Relaxed structures: P-4m2 Si3Ge(110) [diamond structure (100)] on P-3m1 CaMg2Sb2(0001)

3 cells of Si3Ge(110) on 5 of CaMg2Sb2(0001), with [1-1-1] along [1-100]; the film is strained by +3.9% and +0.0% in the plane and −1.7% along its normal. The learned potential PET-MAD placed the film on the substrate, for up to three pairs of terminations. DFT then relaxed up to 6 Å on each side of the interface, with the rest of the substrate held and the rest of the film rigid, and the same atoms of each slab alone.

The interface (Ca15Ge27H12Mg30Sb30Si81), relaxed in r2SCAN+rVV10:
195
Lattice="0 8.0572 0 -11.6295 -4.0286 0 0 0 60.48" pbc="T T F"
Mg -9.306 -2.681 6.954
Mg -6.981 1.347 6.954
Mg -2.329 1.347 6.954
Mg -4.655 5.376 6.954
Mg -0.003 5.376 6.954
Sb -6.979 -1.34 7.548
Sb -9.305 2.689 7.548
Sb -4.653 2.689 7.548
Sb -0.001 2.689 7.548
Sb -2.327 6.717 7.548
Ca -11.626 -4.027 9.505
Ca -9.3 0.002 9.505
Ca -4.648 0.002 9.505
Ca -6.974 4.031 9.505
Ca -2.322 4.031 9.505
Sb -9.304 -2.686 11.331
Sb -6.978 1.343 11.331
Sb -2.326 1.343 11.331
Sb -4.652 5.371 11.331
Sb 0 5.371 11.331
Mg -6.978 -1.343 12.259
Mg -9.304 2.686 12.259
Mg -4.652 2.686 12.259
Mg 0 2.686 12.259
Mg -2.326 6.714 12.259
Mg -9.304 -2.686 14.237
Mg -6.978 1.343 14.237
Mg -2.326 1.343 14.237
Mg -4.652 5.371 14.237
Mg 0 5.371 14.237
Sb -6.978 -1.343 15.164
Sb -9.304 2.686 15.164
Sb -4.652 2.686 15.164
Sb 0 2.686 15.164
Sb -2.326 6.714 15.164
Ca -9.304 0 17.017
Ca -4.652 0 17.017
Ca 0 0 17.017
Ca -6.978 4.029 17.017
Ca -2.326 4.029 17.017
Sb -9.304 -2.686 18.869
Sb -6.978 1.343 18.869
Sb -2.326 1.343 18.869
Sb -4.652 5.371 18.869
Sb 0 5.371 18.869
Mg -6.978 -1.343 19.797
Mg -9.304 2.686 19.797
Mg -4.652 2.686 19.797
Mg 0 2.686 19.797
Mg -2.326 6.714 19.797
Mg -9.304 -2.686 21.775
Mg -6.978 1.343 21.775
Mg -2.326 1.343 21.775
Mg -4.652 5.371 21.775
Mg 0 5.371 21.775
Sb -6.983 -1.337 22.676
Sb -9.335 2.686 22.698
Sb -4.648 2.701 22.679
Sb 0.001 2.692 22.727
Sb -2.335 6.712 22.735
Ca -4.72 0.105 24.534
Ca -7.018 3.991 24.476
Ca -2.342 4.006 24.532
Ca -9.277 0.036 24.574
Ca -0.038 0.044 24.553
Sb -2.318 1.428 26.324
Sb -9.129 -2.552 26.376
Sb -7.086 1.397 26.382
Sb -0.15 5.496 26.406
Sb -4.938 5.55 26.384
Mg -9.278 2.869 27.35
Mg -4.899 2.865 27.428
Si -7.072 5.411 27.931
Mg -11.573 -2.758 27.958
Mg -5.512 -0.137 28.133
Mg -2.626 5.251 28.065
Si -3.271 1.231 28.744
Si -11.136 1.227 28.834
Ge -10.941 -0.938 29.718
Si -10.882 3.382 29.728
Ge -3.032 -0.902 29.776
Si -3.049 3.301 29.792
Ge -6.977 4.04 29.937
Si -7.013 -1.507 30.061
Si -9.003 -0.813 31.148
Si -4.97 3.337 31.141
Si -8.993 3.399 31.149
Si -4.992 -0.806 31.173
Si -1.186 3.329 31.23
Si -1.146 7.28 31.22
Ge -8.886 1.288 32.415
Si -5.101 1.274 32.423
Ge -1.165 1.28 32.521
Si -1.137 5.305 32.546
Si -8.982 -2.738 32.564
Ge -5.003 5.284 32.584
Si -3.167 1.288 33.844
Si -10.877 -2.77 33.932
Si -10.834 1.294 33.868
Si -6.969 1.257 33.86
Si -7.014 5.322 33.89
Si -3.047 5.29 33.933
Ge -10.858 -0.738 35.227
Si -6.982 -0.739 35.21
Ge -3.105 -0.738 35.227
Si -10.858 3.289 35.21
Ge -6.981 3.29 35.227
Si -3.105 3.289 35.21
Si -8.89 -0.75 36.589
Si -5.073 -0.729 36.588
Si -8.95 3.3 36.588
Si -5.014 3.278 36.589
Si -1.197 3.3 36.588
Si -1.137 7.307 36.589
Si -8.92 -2.754 37.898
Ge -8.919 1.276 37.916
Si -5.043 1.275 37.898
Ge -1.166 1.276 37.916
Ge -5.043 5.305 37.916
Si -1.167 5.303 37.898
Si -10.829 -2.765 39.277
Si -10.888 1.286 39.276
Si -6.952 1.264 39.277
Si -3.135 1.286 39.276
Si -7.012 5.314 39.276
Si -3.076 5.292 39.277
Ge -10.858 -0.738 40.604
Si -6.982 -0.739 40.586
Ge -3.105 -0.738 40.604
Si -10.858 3.289 40.586
Ge -6.981 3.29 40.604
Si -3.105 3.289 40.586
Si -8.89 -0.75 41.965
Si -5.073 -0.729 41.965
Si -8.95 3.3 41.965
Si -5.014 3.278 41.965
Si -1.197 3.3 41.965
Si -1.137 7.307 41.965
Si -8.92 -2.754 43.275
Ge -8.919 1.276 43.292
Si -5.043 1.275 43.275
Ge -1.166 1.276 43.292
Ge -5.043 5.305 43.292
Si -1.167 5.303 43.275
Si -10.829 -2.765 44.654
Si -10.888 1.286 44.653
Si -6.952 1.264 44.654
Si -3.135 1.286 44.653
Si -7.012 5.314 44.653
Si -3.076 5.292 44.654
Ge -10.858 -0.738 45.981
Si -6.982 -0.739 45.963
Ge -3.105 -0.738 45.981
Si -10.858 3.289 45.963
Ge -6.981 3.29 45.981
Si -3.105 3.289 45.963
Si -8.888 -0.76 47.348
Si -5.074 -0.726 47.34
Si -8.95 3.302 47.34
Si -5.011 3.269 47.348
Si -1.197 3.302 47.34
Si -1.135 7.297 47.348
Si -8.917 -2.767 48.652
Ge -8.915 1.279 48.673
Si -5.04 1.262 48.652
Ge -1.162 1.279 48.673
Ge -5.038 5.308 48.673
Si -1.164 5.291 48.652
Si -10.82 -2.76 50.04
Si -10.888 1.272 50.037
Si -6.944 1.269 50.04
Si -3.135 1.272 50.037
Si -7.011 5.3 50.037
Si -3.067 5.297 50.04
Si -7.031 -0.745 51.304
Si -10.907 3.284 51.304
Si -3.154 3.284 51.304
Ge -10.757 -0.742 51.364
Ge -3.004 -0.742 51.364
Ge -6.881 3.287 51.364
H -5.864 -0.78 52.219
H -9.74 3.248 52.219
H -1.987 3.248 52.219
H -4.167 -0.771 52.351
H -8.043 3.258 52.351
H -0.29 3.258 52.351
Si -8.85 -0.723 52.723
Si -4.974 3.306 52.723
Si -1.097 7.334 52.723
H -8.851 -1.93 53.595
H -8.849 0.49 53.588
H -1.096 0.49 53.588
H -4.975 2.098 53.595
H -4.973 4.519 53.588
H -1.098 6.127 53.595

The strained slab of P-4m2 Si3Ge(110) [diamond structure (100)] alone (Ge27H12Si81), relaxed in r2SCAN+rVV10:
120
Lattice="0 8.0572 0 -11.6295 -4.0286 0 0 0 38.4" pbc="T T F"
Si -4.259 1.416 6.704
Si -6.056 5.45 6.67
Ge -10.97 -0.776 7.811
Si -10.972 3.835 7.891
Si -10.958 1.601 8.02
Ge -3.201 -0.15 8.097
Ge -7.101 3.914 8.108
Si -7.106 -1.299 8.225
Si -3.193 2.751 8.221
Si -9.085 -0.806 9.435
Si -5.164 -0.684 9.441
Si -5.152 3.29 9.441
Si -1.225 3.282 9.432
Si -9.089 3.414 9.425
Si -1.222 7.381 9.421
Ge -8.962 1.292 10.723
Si -1.325 5.322 10.732
Si -5.203 1.305 10.79
Ge -5.092 5.333 10.786
Si -9.083 -2.725 10.858
Ge -1.21 1.304 10.851
Si -10.98 1.323 12.093
Si -3.246 1.321 12.143
Si -7.09 5.351 12.145
Si -7.074 1.291 12.196
Si -3.174 5.319 12.195
Si -10.939 -2.745 12.267
Ge -10.964 -0.708 13.513
Si -7.088 -0.709 13.495
Ge -3.211 -0.708 13.513
Si -10.965 3.319 13.495
Ge -7.088 3.321 13.513
Si -3.212 3.319 13.495
Si -8.997 -0.72 14.874
Si -5.18 -0.699 14.874
Si -9.056 3.33 14.874
Si -5.121 3.308 14.874
Si -1.304 3.33 14.874
Si -1.244 7.337 14.874
Si -9.027 -2.723 16.184
Ge -9.026 1.306 16.201
Si -5.15 1.305 16.184
Ge -1.273 1.306 16.201
Ge -5.15 5.335 16.201
Si -1.274 5.334 16.184
Si -10.935 -2.735 17.563
Si -10.995 1.316 17.562
Si -7.059 1.294 17.563
Si -3.242 1.316 17.562
Si -7.118 5.344 17.562
Si -3.183 5.322 17.563
Ge -10.964 -0.708 18.89
Si -7.088 -0.709 18.872
Ge -3.211 -0.708 18.89
Si -10.965 3.319 18.872
Ge -7.088 3.321 18.89
Si -3.212 3.319 18.872
Si -8.997 -0.72 20.251
Si -5.18 -0.699 20.251
Si -9.056 3.33 20.251
Si -5.121 3.308 20.251
Si -1.304 3.33 20.251
Si -1.244 7.337 20.251
Si -9.027 -2.723 21.561
Ge -9.026 1.306 21.578
Si -5.15 1.305 21.561
Ge -1.273 1.306 21.578
Ge -5.15 5.335 21.578
Si -1.274 5.334 21.561
Si -10.935 -2.735 22.94
Si -10.995 1.316 22.939
Si -7.059 1.294 22.94
Si -3.242 1.316 22.939
Si -7.118 5.344 22.939
Si -3.183 5.322 22.94
Si -7.088 -0.709 24.249
Si -10.965 3.319 24.249
Si -3.212 3.319 24.249
Ge -10.964 -0.708 24.267
Ge -3.211 -0.708 24.267
Ge -7.088 3.321 24.267
Si -8.994 -0.73 25.634
Si -5.181 -0.696 25.626
Si -9.057 3.333 25.626
Si -5.118 3.299 25.634
Si -1.304 3.333 25.626
Si -1.241 7.327 25.634
Si -9.024 -2.736 26.938
Si -5.147 1.292 26.938
Si -1.271 5.321 26.938
Ge -9.022 1.309 26.959
Ge -1.269 1.309 26.959
Ge -5.145 5.338 26.959
Si -10.927 -2.73 28.326
Si -10.995 1.302 28.323
Si -7.051 1.299 28.326
Si -3.241 1.302 28.323
Si -7.118 5.33 28.323
Si -3.174 5.327 28.326
Ge -10.864 -0.712 29.649
Si -7.137 -0.715 29.59
Ge -3.111 -0.712 29.649
Si -11.014 3.314 29.59
Ge -6.988 3.317 29.649
Si -3.261 3.314 29.59
H -5.97 -0.75 30.504
H -9.847 3.278 30.504
H -2.094 3.278 30.504
H -4.273 -0.741 30.637
H -8.15 3.288 30.637
H -0.397 3.288 30.637
Si -8.957 -0.693 31.009
Si -5.081 3.336 31.009
Si -1.204 7.365 31.009
H -8.958 -1.9 31.881
H -8.956 0.52 31.873
H -1.203 0.52 31.873
H -5.081 2.128 31.881
H -5.08 4.549 31.873
H -1.205 6.157 31.881
